Relaxed structures from a DFT study of As on O's site in HfZrO4 (P21)

They can include metastable forms and reference structures, such as a clean host or a free molecule. Learned potentials proposed many of the starting structures, and made any amorphous part.

A periodic cell (AsHf16O63Zr16, charge -1), relaxed in r2SCAN:
96
Lattice="-0.0046 0 10.5321 10.0993 0 5.2652 -0.0023 10.1551 5.266" pbc="T T T"
As 1.906 0.312 2.27
Zr 1.124 2.719 2.495
O 2.885 3.252 3.372
O 0.19 6.385 3.871
O 5.37 1.321 3.965
O 0.117 1.417 3.966
O 0.17 3.899 4.077
O 7.941 0.691 4.56
O 2.874 5.782 4.561
O 3.045 0.697 4.768
Hf 3.889 2.542 5.134
Hf 1.212 0.045 5.39
Hf 6.281 0.022 5.509
Hf 1.176 5.138 5.455
O 2.087 8.171 5.797
O 7.21 3.256 5.948
O 2.187 3.281 5.965
O 9.84 1.359 6.408
O 4.892 1.299 6.544
O 4.852 6.339 6.451
O 4.866 3.821 6.687
O 2.118 0.697 7.214
O 7.247 0.709 7.212
O 2.143 5.765 7.204
O 7.2 5.771 7.168
Zr 1.172 2.569 7.715
Zr 6.246 7.575 7.717
Zr 1.233 7.741 7.683
Zr 6.233 2.554 7.769
Zr 9.034 0.05 8.04
Zr 3.863 0.017 8.055
Zr 3.848 5.099 8.081
Zr 8.914 5.136 8.076
Zr 4.199 10.099 8.163
O 2.888 3.231 8.613
O 7.947 3.283 8.604
O 3.078 8.069 8.566
O 7.945 8.286 8.562
O 0.133 1.304 9.075
O 5.268 6.312 9.14
O 0.217 6.395 9.129
O 5.212 1.271 9.158
O 0.196 3.839 9.31
O 0.148 8.907 9.349
O 5.23 3.793 9.351
O 5.346 8.846 9.38
O 2.81 0.738 9.829
O 7.885 0.77 9.829
O 7.892 5.803 9.839
O 2.891 5.739 9.889
Hf 8.901 7.625 10.344
Hf 3.838 2.532 10.384
Hf 8.913 2.586 10.38
Hf 3.886 7.589 10.373
Hf 1.053 0 10.507
Hf 6.231 0.013 10.669
Hf 1.147 5.116 10.681
Hf 6.203 5.078 10.707
O 2.164 3.292 11.244
O 7.203 3.279 11.232
O 2.188 8.347 11.178
O 7.201 8.308 11.217
O 9.886 1.3 11.737
O 4.848 6.342 11.749
O 9.894 6.379 11.749
O 4.855 1.275 11.761
O 9.761 8.89 11.784
O 4.829 3.81 11.936
O 9.903 3.842 11.926
O 4.866 8.903 11.947
O 7.16 0.707 12.463
O 2.116 5.773 12.466
O 7.198 5.774 12.46
Zr 6.224 2.59 12.996
Zr 1.17 7.649 12.958
Zr 6.243 7.635 13.003
Zr 8.886 0.016 13.264
Zr 3.848 5.09 13.332
Zr 8.94 5.142 13.325
O 7.933 3.272 13.848
O 2.9 8.313 13.824
O 7.944 8.342 13.855
O 5.228 6.355 14.391
O 0.151 8.877 14.475
O 5.23 3.831 14.585
O 5.231 8.899 14.593
O 7.901 5.821 15.093
Hf 8.893 2.579 15.602
Hf 3.86 7.603 15.609
Hf 8.92 7.648 15.61
Hf 6.211 5.072 15.952
O 7.257 8.374 16.487
O 9.889 6.402 16.999
O 9.927 8.93 17.148
O 9.841 3.894 17.153
O 4.898 8.857 17.182

A periodic cell (AsHf16O63Zr16, charge +1), relaxed in r2SCAN:
96
Lattice="-0.0046 0 10.5321 10.0993 0 5.2652 -0.0023 10.1551 5.266" pbc="T T T"
As 1.815 0.338 2.39
Zr 1.156 2.845 2.394
O 2.884 3.262 3.37
O 0.593 1.153 3.649
O 0.165 6.333 3.876
O 5.379 1.32 3.968
O 0.163 3.798 4.065
O 7.936 0.676 4.563
O 2.83 5.847 4.564
O 3.053 0.656 4.729
Hf 3.889 2.549 5.14
Hf 1.163 5.101 5.45
Hf 6.272 0.02 5.518
O 7.198 3.257 5.944
O 2.165 8.403 5.909
O 2.197 3.289 5.964
O 9.818 1.368 6.405
O 4.852 6.361 6.459
O 4.869 1.306 6.551
O 4.853 3.838 6.667
O 2.149 0.685 7.242
O 7.21 0.703 7.228
O 2.151 5.805 7.177
O 7.192 5.773 7.162
Zr 1.178 2.565 7.7
Zr 6.205 2.577 7.749
Zr 6.246 7.571 7.72
Zr 1.218 7.716 7.701
Zr 3.875 0.01 8.1
Zr 3.841 5.106 8.071
Zr 8.882 5.119 8.065
Zr 4.209 10.105 8.207
O 2.897 3.226 8.598
O 7.96 3.237 8.587
O 3.062 8.12 8.589
O 7.944 8.29 8.572
O 0.105 1.282 9.021
O 5.256 6.329 9.149
O 0.203 6.385 9.118
O 5.234 1.274 9.19
O 0.192 3.826 9.294
O 5.241 3.806 9.331
O 0.173 8.89 9.345
O 5.354 8.859 9.383
O 8.006 0.771 9.805
O 7.875 5.785 9.828
O 2.777 0.75 9.923
O 2.883 5.759 9.874
Hf 3.852 2.54 10.373
Hf 8.853 2.602 10.395
Hf 3.89 7.59 10.375
Hf 8.876 7.595 10.35
Hf 0.97 0.023 10.525
Hf 1.129 5.142 10.639
Hf 6.258 0.024 10.684
Hf 6.175 5.102 10.705
Hf 1.264 10.116 10.744
O 2.165 3.305 11.197
O 7.215 3.301 11.225
O 2.197 8.29 11.23
O 7.194 8.311 11.23
O 9.971 1.301 11.587
O 9.908 6.371 11.738
O 4.837 1.27 11.796
O 4.823 6.35 11.769
O 9.753 8.868 11.791
O 4.829 3.821 11.924
O 9.888 3.83 11.924
O 4.857 8.911 11.967
O 7.207 0.778 12.421
O 7.189 5.788 12.448
O 2.075 5.691 12.484
Zr 6.202 2.611 13.002
Zr 1.173 7.599 13.006
Zr 6.221 7.629 13.014
Zr 8.923 5.137 13.316
Zr 8.933 10.141 13.267
Zr 3.845 5.106 13.35
O 7.909 3.293 13.848
O 2.896 8.313 13.861
O 7.933 8.354 13.861
O 5.218 6.363 14.409
O 0.154 8.852 14.514
O 5.213 3.835 14.584
O 5.235 8.903 14.627
O 7.894 5.842 15.088
Hf 8.866 2.58 15.577
Hf 3.853 7.634 15.64
Hf 8.929 7.642 15.618
Hf 6.203 5.087 15.943
O 7.295 8.422 16.509
O 9.885 6.408 16.999
O 9.824 3.919 17.114
O 4.936 8.891 17.208
O 9.957 8.916 17.189
Zr 8.863 10.133 18.518

A periodic cell (AsHf16O63Zr16, charge +3), relaxed in r2SCAN:
96
Lattice="-0.0046 0 10.5321 10.0993 0 5.2652 -0.0023 10.1551 5.266" pbc="T T T"
O 0.073 1.29 1.215
Zr 1.119 2.778 2.473
Zr 4.5 0.04 2.801
O 2.905 3.2 3.345
O 0.293 1.297 3.849
O 0.162 6.356 3.872
O 5.402 1.382 4.013
O 0.19 3.857 4.034
O 2.82 0.557 4.416
O 2.82 5.856 4.534
O 8.007 0.66 4.64
Hf 3.917 2.603 5.125
Hf 1.174 5.102 5.431
Hf 6.298 0.026 5.539
O 2.202 3.291 5.948
O 7.23 3.251 5.934
O 2.175 8.445 5.986
O 4.84 6.35 6.447
O 4.832 1.28 6.489
O 4.848 3.822 6.633
O 2.151 5.846 7.149
O 7.198 5.765 7.143
O 2.169 0.747 7.152
O 7.275 0.752 7.219
Zr 1.168 2.574 7.726
Zr 6.236 2.588 7.731
Zr 6.289 7.549 7.701
Zr 1.051 7.568 7.693
Zr 3.847 5.116 8.045
As 2.044 10.069 8.035
Zr 3.87 0.026 8.078
Zr 8.894 5.124 8.062
O 2.955 8.479 8.48
O 2.867 3.301 8.618
O 7.958 3.258 8.601
O 7.951 8.285 8.578
O 0.168 1.256 9.073
O 5.234 1.29 9.129
O 0.14 6.315 9.1
O 5.194 6.38 9.114
O 0.192 3.793 9.325
O 5.242 3.842 9.298
O 0.109 8.835 9.416
O 5.376 8.887 9.364
O 7.957 0.761 9.849
O 7.857 5.823 9.802
O 2.804 5.935 9.781
O 2.816 0.781 9.899
Hf 3.863 2.58 10.344
Hf 8.868 7.613 10.344
Hf 8.924 2.575 10.353
Hf 3.896 7.656 10.385
Hf 6.265 0.01 10.629
Hf 1.161 5.106 10.648
Hf 6.182 5.111 10.68
Hf 1.087 10.12 10.834
O 7.259 3.293 11.229
O 7.208 8.325 11.246
O 2.206 8.357 11.233
O 2.192 3.299 11.257
O 4.879 1.332 11.718
O 9.836 1.278 11.745
O 9.87 6.349 11.726
O 4.808 6.384 11.717
O 9.803 8.871 11.845
O 9.919 3.818 11.907
O 4.851 3.851 11.899
O 4.862 8.916 11.953
O 7.053 0.648 12.539
O 2.11 5.729 12.451
O 7.157 5.752 12.452
Zr 6.257 2.652 12.968
Zr 1.181 7.586 13.001
Zr 6.221 7.622 13.012
Zr 8.85 0.002 13.307
Zr 3.848 5.102 13.313
Zr 8.88 5.058 13.311
Zr 8.952 10.138 13.346
O 7.967 3.201 13.882
O 2.84 8.38 13.905
O 7.914 8.358 13.869
O 5.191 6.373 14.387
O 0.149 8.865 14.534
O 5.218 3.855 14.559
O 5.221 8.907 14.596
O 7.86 5.811 15.059
Hf 8.936 2.52 15.633
Hf 3.858 7.631 15.623
Hf 8.88 7.574 15.635
Hf 1.087 10.093 15.773
Hf 6.198 5.08 15.933
O 7.28 8.391 16.491
O 9.9 6.358 16.982
O 9.847 3.853 17.159
O 4.958 8.863 17.154
O 9.928 8.89 17.237

A periodic cell (AsHf16O63Zr16, atomic moments summing to 0.7 μB), relaxed in r2SCAN:
96
Lattice="-0.0046 0 10.5321 10.0993 0 5.2652 -0.0023 10.1551 5.266" pbc="T T T"
As 1.997 0.365 2.276
Zr 1.116 2.768 2.467
O 2.872 3.275 3.375
O 0.194 1.368 3.9
O 0.185 6.379 3.875
O 5.384 1.326 3.982
O 0.163 3.888 4.065
O 7.95 0.677 4.575
O 2.858 5.809 4.56
O 2.983 0.684 4.675
Hf 3.88 2.546 5.121
Hf 1.199 0.029 5.447
Hf 6.284 0.02 5.529
Hf 1.171 5.131 5.455
O 2.113 8.264 5.831
O 7.197 3.245 5.941
O 2.183 3.28 5.964
O 9.841 1.361 6.424
O 4.854 6.337 6.45
O 4.857 1.289 6.533
O 4.852 3.82 6.67
O 2.13 0.704 7.219
O 7.223 0.711 7.23
O 2.152 5.788 7.192
O 7.194 5.751 7.162
Zr 1.17 2.579 7.716
Zr 6.267 7.548 7.716
Zr 1.245 7.74 7.689
Zr 6.213 2.565 7.759
Zr 8.988 0.045 8.04
Zr 3.86 0.008 8.076
Zr 3.849 5.1 8.075
Zr 8.903 5.139 8.075
Zr 4.292 10.089 8.172
O 2.886 3.229 8.614
O 7.949 3.264 8.592
O 3.077 8.101 8.579
O 7.955 8.277 8.565
O 0.127 1.298 9.068
O 5.262 6.31 9.14
O 0.218 6.401 9.122
O 5.207 1.267 9.163
O 0.193 3.838 9.304
O 5.232 3.792 9.339
O 0.187 8.927 9.324
O 5.371 8.833 9.402
O 7.916 0.759 9.833
O 7.885 5.806 9.833
O 2.784 0.732 9.887
O 2.887 5.748 9.882
Hf 3.838 2.533 10.383
Hf 8.918 2.574 10.361
Hf 3.883 7.588 10.378
Hf 8.895 7.615 10.352
Hf 0.986 0.003 10.52
Hf 6.242 0.005 10.667
Hf 1.141 5.127 10.664
Hf 6.199 5.077 10.702
O 2.158 3.295 11.238
O 7.223 3.27 11.223
O 2.192 8.344 11.198
O 7.213 8.315 11.236
O 9.886 1.297 11.722
O 9.902 6.385 11.746
O 4.862 1.271 11.763
O 4.847 6.341 11.751
O 9.775 8.903 11.799
O 4.832 3.81 11.927
O 9.901 3.841 11.917
O 4.867 8.901 11.961
O 7.146 0.696 12.474
O 2.104 5.755 12.466
O 7.199 5.771 12.454
Zr 6.23 2.601 12.986
Zr 1.173 7.633 12.969
Zr 6.24 7.627 13.01
Zr 8.873 0.007 13.265
Zr 3.847 5.096 13.334
Zr 8.94 5.141 13.318
O 2.899 8.308 13.836
O 7.932 3.272 13.85
O 7.948 8.353 13.859
O 5.226 6.353 14.395
O 0.149 8.877 14.487
O 5.219 3.828 14.577
O 5.231 8.893 14.605
O 7.904 5.829 15.088
Hf 8.883 2.58 15.598
Hf 3.858 7.608 15.618
Hf 8.935 7.65 15.6
Hf 6.208 5.071 15.939
O 7.276 8.372 16.49
O 9.887 6.404 16.997
O 9.828 3.904 17.137
O 4.926 8.852 17.189
O 9.931 8.925 17.157

A periodic cell (AsHf16O63Zr16, charge +2, atomic moments summing to 0.8 μB), relaxed in r2SCAN:
96
Lattice="-0.0046 0 10.5321 10.0993 0 5.2652 -0.0023 10.1551 5.266" pbc="T T T"
Zr 1.132 2.882 2.448
As 1.859 0.455 2.714
O 2.889 3.285 3.389
O 0.248 1.317 3.873
O 0.168 6.368 3.891
O 5.297 1.305 3.958
O 0.155 3.881 4.064
O 2.769 0.589 4.395
O 7.95 0.688 4.604
O 2.832 5.848 4.551
Hf 3.904 2.601 5.123
Hf 6.261 0.019 5.511
Hf 1.17 5.121 5.462
O 7.2 3.226 5.935
O 2.186 8.416 5.941
O 2.19 3.281 5.96
O 4.809 1.27 6.479
O 10.041 1.317 6.459
O 4.856 6.327 6.45
O 4.841 3.812 6.644
O 2.165 0.717 7.156
O 7.223 0.73 7.215
O 7.194 5.74 7.155
O 2.161 5.83 7.178
Zr 1.168 2.568 7.724
Zr 6.218 2.575 7.741
Zr 6.29 7.528 7.72
Zr 1.215 7.71 7.734
Zr 3.868 0.004 8.082
Zr 3.847 5.104 8.064
Zr 8.889 5.135 8.083
Zr 4.313 10.046 8.077
O 2.881 3.245 8.61
O 7.944 3.254 8.6
O 3.057 8.209 8.566
O 7.961 8.27 8.587
O 0.153 1.259 9.078
O 5.218 1.268 9.139
O 5.24 6.328 9.137
O 0.194 6.366 9.112
O 0.194 3.811 9.303
O 5.237 3.805 9.322
O 0.138 8.874 9.385
O 5.373 8.857 9.361
O 7.935 0.76 9.838
O 7.867 5.814 9.827
O 2.796 0.75 9.912
O 2.856 5.805 9.85
Hf 3.852 2.549 10.364
Hf 8.9 2.582 10.369
Hf 3.874 7.601 10.363
Hf 8.887 7.604 10.38
Hf 1.134 5.125 10.641
Hf 6.186 5.081 10.7
Hf 1.088 10.099 10.836
O 2.176 3.309 11.233
O 7.233 3.27 11.236
O 2.186 8.322 11.235
O 7.22 8.345 11.249
O 4.839 1.254 11.743
O 9.845 1.277 11.742
O 4.826 6.345 11.744
O 9.903 6.373 11.751
O 4.844 3.804 11.925
O 9.908 3.824 11.916
O 4.854 8.901 11.944
O 9.832 8.893 11.855
O 7.19 5.776 12.447
O 7.108 0.671 12.496
O 2.078 5.697 12.481
Zr 6.231 2.586 12.992
Zr 1.179 7.582 13.009
Zr 6.218 7.617 13.001
Zr 3.854 5.099 13.327
Zr 8.921 5.107 13.31
Zr 8.914 10.148 13.326
O 7.94 3.235 13.871
O 2.868 8.339 13.879
O 7.918 8.355 13.868
O 5.218 6.352 14.396
O 0.154 8.87 14.542
O 5.227 3.826 14.575
O 5.225 8.891 14.597
O 7.893 5.813 15.076
Hf 8.911 2.547 15.613
Hf 3.864 7.606 15.626
Hf 8.903 7.595 15.62
Hf 1.05 10.101 15.8
Hf 6.212 5.066 15.935
Hf 6.251 10.152 15.919
O 7.285 8.375 16.498
O 9.89 6.385 17
O 9.794 3.895 17.116
O 4.956 8.821 17.157
O 9.921 8.891 17.233
Zr 8.844 10.154 18.576

A periodic cell (AsHf16O63Zr16, charge +5), relaxed in r2SCAN:
96
Lattice="-0.0046 0 10.5321 10.0993 0 5.2652 -0.0023 10.1551 5.266" pbc="T T T"
O 2.131 0.903 1.657
Zr 1.294 2.785 2.412
Zr 4.017 0.016 2.816
O 0.094 1.208 3.256
O 2.925 3.32 3.364
O 0.084 6.232 3.846
O 5.202 1.303 3.888
O 0.191 3.718 4.008
O 2.655 0.698 4.402
Hf 3.857 2.573 5.111
Hf 6.232 0.065 5.422
Hf 1.11 5.064 5.359
O 2.143 3.246 5.9
O 7.234 3.334 5.944
O 2.201 8.319 6.113
O 4.806 1.276 6.438
O 4.811 6.363 6.474
O 4.827 3.819 6.614
O 7.17 0.879 7.113
O 2.211 5.588 7.068
O 2.193 0.77 7.222
O 7.171 5.814 7.17
Zr 1.172 2.608 7.689
Zr 6.209 2.616 7.701
Zr 6.2 7.619 7.732
Zr 1.537 7.229 7.928
Zr 8.843 5.005 7.995
As 1.107 9.981 7.954
Zr 3.951 0.078 8.057
Zr 3.946 5.045 8.062
O 2.89 3.288 8.592
O 7.895 3.264 8.619
O 3.1 8.301 8.617
O 7.829 8.376 8.69
O 5.302 1.307 9.122
O 0.195 1.238 9.182
O 0.191 3.857 9.226
O 0.12 6.416 9.169
O 5.219 6.359 9.186
O 5.236 3.84 9.297
O 5.302 8.945 9.337
O 2.663 6.013 9.609
O 7.865 0.75 9.791
O 2.968 0.851 9.761
O 7.847 5.81 9.778
Hf 8.852 2.531 10.348
Hf 3.894 2.576 10.333
Hf 8.798 7.511 10.333
Hf 3.925 7.654 10.372
Hf 1.134 5.091 10.64
Hf 6.192 0.023 10.726
Hf 6.194 5.066 10.693
Hf 1.224 10.033 10.958
O 7.235 3.283 11.216
O 2.245 3.396 11.186
O 2.245 8.307 11.347
O 7.449 8.591 11.458
O 9.913 1.261 11.663
O 4.806 6.335 11.738
O 4.831 1.291 11.759
O 9.989 6.552 11.776
O 9.994 9.762 11.848
O 4.878 3.823 11.919
O 9.862 3.893 11.862
O 4.896 8.886 11.911
O 7.197 0.748 12.449
O 2.131 5.716 12.405
O 7.22 5.874 12.356
Zr 6.207 2.572 12.98
Zr 6.135 7.572 12.988
Zr 1.173 7.479 13.09
Zr 3.876 5.095 13.318
Zr 8.903 5.191 13.286
Zr 8.455 9.911 13.334
O 7.917 3.341 13.819
O 7.812 8.153 13.991
O 2.636 8.63 14.102
O 5.184 6.365 14.406
O 5.227 3.831 14.577
O 0.064 8.733 14.635
O 5.19 8.899 14.575
O 10.023 9.052 14.809
O 2.727 5.976 14.976
O 7.878 0.847 15.073
O 7.889 5.772 15.09
Hf 8.822 2.635 15.442
Hf 1.432 9.88 15.534
Hf 3.868 7.617 15.646
Hf 8.871 7.584 15.739
Hf 6.204 5.096 15.938
O 7.247 8.417 16.57
O 9.878 6.263 17.013
O 9.868 3.644 17.086
O 4.861 8.91 17.186
O 9.957 8.808 17.357
Zr 8.858 10.13 18.617

A periodic cell (AsHf16O63Zr16, charge +7), relaxed in r2SCAN:
96
Lattice="-0.0046 0 10.5321 10.0993 0 5.2652 -0.0023 10.1551 5.266" pbc="T T T"
O 2.143 0.763 1.813
Zr 1.304 2.768 2.388
Zr 4.061 0.038 2.655
O 2.914 3.344 3.381
O 0.028 6.191 3.799
O 5.091 1.292 3.866
O 0.195 3.676 3.974
O 2.185 0.803 4.386
Hf 3.883 2.628 5.127
Hf 1.119 5.002 5.299
Hf 6.187 0.03 5.39
O 2.155 3.249 5.916
O 7.282 3.398 5.985
O 2.335 8.22 6.073
O 4.791 1.253 6.399
O 4.831 6.346 6.428
O 4.838 3.811 6.592
O 2.236 5.578 6.971
O 7.163 0.873 7.059
O 7.214 5.865 7.107
O 0.272 9.213 7.08
O 2.263 0.874 7.294
Zr 1.158 2.642 7.709
Zr 6.22 2.598 7.683
Zr 1.417 7.198 7.715
Zr 6.228 7.589 7.724
Zr 8.83 4.95 7.927
Zr 3.934 5.044 8.024
Zr 3.98 0.064 8.091
O 10.057 1.248 8.302
As 1.193 10.079 8.404
O 7.891 3.24 8.624
O 2.856 3.362 8.638
O 2.503 8.782 8.584
O 7.698 8.461 8.812
O 5.313 1.298 9.104
O 5.171 6.366 9.144
O 0.088 6.466 9.094
O 0.181 3.89 9.199
O 0.186 1.239 9.302
O 5.24 3.837 9.257
O 5.051 8.916 9.316
O 2.629 6.187 9.475
O 0.115 9.218 9.598
O 7.784 5.789 9.668
O 7.914 0.705 9.768
O 2.978 0.822 9.837
Hf 8.855 2.501 10.338
Hf 3.908 2.572 10.31
Hf 8.737 7.434 10.325
Hf 3.887 7.61 10.417
Hf 1.172 5.102 10.573
Hf 6.268 0.008 10.705
Hf 6.197 5.04 10.65
O 7.249 3.273 11.211
O 2.262 3.375 11.187
Hf 1.19 10.005 11.263
O 2.314 8.33 11.46
O 7.544 8.656 11.5
O 4.871 1.288 11.711
O 4.837 6.349 11.698
O 9.992 6.458 11.686
O 9.872 1.254 11.799
O 9.863 3.87 11.829
O 4.899 3.809 11.899
O 4.961 8.874 11.929
O 7.293 5.954 12.242
O 2.212 5.728 12.287
O 7.19 0.721 12.469
Zr 6.232 2.546 12.981
Zr 6.206 7.58 12.996
Zr 8.894 5.177 13.25
Zr 1.254 7.357 13.168
Zr 8.495 9.925 13.229
Zr 3.907 5.06 13.275
O 7.904 3.381 13.824
O 7.886 8.209 14.017
O 2.606 8.679 14.123
O 5.207 6.333 14.348
O 5.248 3.819 14.568
O 5.232 8.881 14.575
O 2.658 6.051 14.819
O 0.005 8.746 14.814
O 7.887 5.822 15.049
O 7.797 0.926 15.065
Hf 8.836 2.666 15.446
Hf 3.925 7.574 15.579
Hf 8.894 7.563 15.742
Hf 1.48 9.808 15.666
Hf 6.231 5.096 15.911
O 7.295 8.411 16.585
O 9.939 6.242 16.951
O 9.906 3.655 17.052
O 4.9 8.88 17.188
O 9.959 8.753 17.479
Zr 8.846 10.136 18.734

A periodic cell (AsHf16O63Zr16, charge +6, atomic moments summing to 0.8 μB), relaxed in r2SCAN:
96
Lattice="-0.0046 0 10.5321 10.0993 0 5.2652 -0.0023 10.1551 5.266" pbc="T T T"
O 2.151 0.846 1.717
Zr 1.302 2.795 2.392
Zr 4.036 0.014 2.727
O 2.927 3.323 3.377
O 0.059 6.215 3.838
O 5.105 1.308 3.887
O 0.193 3.709 3.995
O 2.361 0.644 4.297
Hf 3.893 2.647 5.13
Hf 1.113 5.035 5.335
Hf 6.193 0.068 5.408
O 2.146 3.235 5.902
O 7.245 3.361 5.956
O 2.26 8.274 6.115
O 4.782 1.284 6.425
O 4.816 6.363 6.463
O 4.834 3.833 6.601
O 0.02 9.489 6.749
O 2.22 5.567 7.041
O 7.153 0.89 7.084
O 7.179 5.824 7.159
O 2.229 0.811 7.251
Zr 1.168 2.624 7.704
Zr 6.215 2.625 7.697
Zr 6.224 7.612 7.73
Zr 1.501 7.209 7.835
Zr 8.839 4.99 7.976
Zr 3.968 0.077 8.085
Zr 3.943 5.049 8.059
As 1.141 10.072 8.218
O 10.088 1.273 8.406
O 2.89 3.301 8.601
O 7.892 3.259 8.625
O 2.936 8.427 8.632
O 7.805 8.401 8.727
O 5.316 1.31 9.118
O 0.113 6.442 9.136
O 0.188 1.238 9.242
O 0.188 3.873 9.213
O 5.194 6.376 9.17
O 5.24 3.847 9.285
O 5.24 8.943 9.316
O 0.064 9.124 9.511
O 2.654 6.053 9.574
O 7.821 5.816 9.749
O 7.904 0.71 9.783
O 2.974 0.834 9.8
Hf 8.853 2.512 10.338
Hf 3.901 2.572 10.327
Hf 8.789 7.492 10.338
Hf 3.902 7.653 10.357
Hf 1.14 5.095 10.621
Hf 6.236 0.017 10.71
Hf 6.194 5.064 10.682
Hf 1.204 9.998 11.132
O 7.238 3.273 11.214
O 2.247 3.379 11.175
O 2.272 8.292 11.416
O 7.47 8.631 11.468
O 4.854 1.287 11.735
O 9.897 1.255 11.727
O 4.807 6.348 11.723
O 9.997 6.498 11.74
O 4.885 3.818 11.914
O 9.863 3.876 11.851
O 4.907 8.894 11.905
O 7.242 5.907 12.322
O 2.131 5.681 12.39
O 7.19 0.729 12.462
Zr 6.216 2.561 12.979
Zr 6.155 7.583 12.983
Zr 1.204 7.426 13.139
Zr 8.463 9.918 13.242
Zr 3.889 5.086 13.299
Zr 8.901 5.185 13.265
O 7.911 3.359 13.818
O 7.858 8.174 13.984
O 2.632 8.649 14.121
O 5.194 6.362 14.386
O 5.247 3.844 14.572
O 5.216 8.897 14.567
O 0.061 8.733 14.682
O 2.7 6.01 14.921
O 7.831 0.886 15.064
O 7.902 5.794 15.084
Hf 8.824 2.655 15.444
Hf 3.892 7.606 15.623
Hf 1.447 9.849 15.617
Hf 8.883 7.574 15.726
Hf 6.22 5.114 15.931
O 7.265 8.396 16.56
O 9.893 6.264 16.991
O 9.875 3.662 17.07
O 4.887 8.9 17.181
O 9.944 8.781 17.385
Zr 8.853 10.136 18.669

A periodic cell (AsHf16O63Zr16, charge -1), relaxed in r2SCAN:
96
Lattice="-0.0046 0 10.5321 10.0993 0 5.2652 -0.0023 10.1551 5.266" pbc="T T T"
O 2.354 0.876 1.756
Zr 1.268 2.866 2.278
Zr 3.847 0.045 2.797
O 2.946 3.265 3.347
As 0.473 1.131 3.743
O 5.256 1.293 3.851
O 0.148 6.375 3.902
O 0.159 3.912 4.036
O 7.896 0.74 4.564
O 2.816 5.868 4.557
O 3.039 0.571 4.684
Hf 3.856 2.51 5.102
Hf 6.195 0.043 5.413
Hf 1.154 5.093 5.443
O 2.198 3.303 5.941
O 7.224 3.275 5.951
O 2.211 8.383 6.009
O 9.941 1.326 6.339
O 4.855 1.303 6.487
O 4.83 6.362 6.474
O 4.859 3.828 6.653
O 7.161 0.781 7.149
O 2.19 0.722 7.218
O 2.132 5.792 7.197
O 7.189 5.811 7.175
Zr 1.162 2.549 7.721
Zr 6.232 2.59 7.726
Zr 6.227 7.647 7.743
Zr 1.161 7.631 7.784
Zr 3.842 5.082 8.049
Zr 3.91 0.027 8.071
Zr 8.88 5.122 8.084
O 2.914 3.23 8.538
O 7.893 3.339 8.639
O 2.883 8.349 8.62
O 7.946 8.31 8.633
O 0.209 1.27 9.111
O 5.243 1.29 9.113
O 0.147 6.276 9.103
O 5.216 6.35 9.127
O 0.2 3.801 9.279
O 5.217 3.825 9.325
O 5.3 8.88 9.314
O 0.161 8.675 9.454
O 2.877 0.732 9.776
O 7.834 0.751 9.807
O 2.832 5.857 9.803
O 7.859 5.868 9.85
Hf 3.89 2.515 10.332
Hf 3.903 7.632 10.324
Hf 8.927 2.543 10.357
Hf 8.927 7.654 10.38
Hf 1.136 5.138 10.618
Hf 6.233 0.014 10.72
Hf 1.196 0.056 10.72
Hf 6.203 5.07 10.695
Hf 1.244 9.983 10.908
O 2.202 3.34 11.036
O 7.207 3.294 11.227
O 2.228 8.181 11.306
O 7.294 8.447 11.309
O 4.913 1.303 11.703
O 4.819 6.359 11.735
O 9.874 6.356 11.744
O 9.856 1.245 11.818
O 4.829 3.822 11.928
O 9.907 3.81 11.901
O 4.864 8.901 11.904
O 9.945 8.885 11.948
O 7.202 0.703 12.47
O 2.077 5.602 12.501
O 7.157 5.782 12.459
Zr 6.223 2.556 12.979
Zr 6.176 7.611 12.99
Zr 1.199 7.558 13.088
Zr 8.737 10.014 13.245
Zr 8.882 5.065 13.302
Zr 8.922 0.022 13.354
Zr 3.882 5.091 13.353
O 7.945 3.227 13.837
O 7.883 8.211 13.911
O 2.913 8.32 13.883
O 5.228 6.362 14.422
O 5.244 3.824 14.593
O 0.208 8.897 14.646
O 5.25 8.904 14.593
O 7.898 5.746 15.107
Hf 8.92 2.554 15.612
Hf 8.885 7.551 15.67
Hf 3.862 7.653 15.657
Hf 6.196 5.076 15.971
O 7.251 8.379 16.531
O 9.916 6.371 17.019
O 9.82 3.904 17.098
O 4.852 8.898 17.208
O 9.956 8.844 17.319
